Relaxed point defects in CuInTe2 (P-4m2)

Each is one defect in a periodic cell, named by the atoms that it adds and removes. Nearby atoms may have rearranged, and its site needn't be the most stable one. Unless it was free, the lattice is the bulk crystal's, which may come from another functional.

One Cu vacancy (Cu15In16Te32), relaxed in r2SCAN+rVV10:
63
Lattice="-8.7758 -8.7758 0 8.7758 -8.7758 0 0 26.3274 12.4002" pbc="T T T"
Cu -0.001 -8.777 0
Cu -4.39 -4.39 0
Cu 4.386 -4.39 0
Cu -4.433 -8.779 0.057
Cu 4.429 -8.778 0.055
Te -2.199 -8.778 1.347
Te 2.196 -8.778 1.348
Te -6.593 -4.401 1.342
Te -2.187 -4.381 1.342
Te 2.183 -4.381 1.342
Te 6.589 -4.4 1.342
Te -2.104 -0.002 1.292
Te 2.099 -0.003 1.292
In -2.197 -6.573 3.097
In 2.193 -6.574 3.097
In -6.584 -2.208 3.096
In 6.578 -2.207 3.096
In -2.208 -2.143 3.066
In 2.203 -2.144 3.067
In -2.208 2.138 3.066
In 2.204 2.137 3.067
Te -0.003 -2.201 4.832
Te -0.002 2.196 4.832
Te -0.003 -6.589 4.859
Te -4.387 -2.196 4.852
Te 4.382 -2.196 4.852
Te -4.386 2.192 4.853
Te 4.383 2.192 4.853
Te -0.003 6.585 4.858
Cu -0.003 -4.386 6.196
Cu -0.002 -0.002 6.175
Cu -4.389 4.386 6.201
Cu -0.002 4.381 6.196
Cu 4.386 4.387 6.2
Cu -4.386 8.773 6.204
Cu -0.002 8.773 6.225
Cu 4.381 8.774 6.205
Te -2.196 4.389 7.548
Te 2.192 4.389 7.547
Te -6.589 8.773 7.542
Te 6.585 8.773 7.542
Te -2.196 13.158 7.548
Te 2.192 13.158 7.547
Te -2.201 8.773 7.569
Te 2.196 8.774 7.569
In -2.143 6.568 9.334
In 2.138 6.568 9.334
In -6.574 10.969 9.303
In -2.144 10.979 9.334
In 2.137 10.98 9.333
In 6.568 10.968 9.304
In -2.207 15.354 9.304
In 2.202 15.354 9.303
Te -0.002 6.672 11.109
Te -0.003 10.875 11.108
Te -4.381 10.959 11.058
Te 4.375 10.958 11.058
Te -4.4 15.364 11.058
Te -0.002 15.352 11.053
Te 4.395 15.364 11.058
Te -0.003 19.748 11.052
Cu -0.003 13.119 12.343
Cu -0.002 21.981 12.345
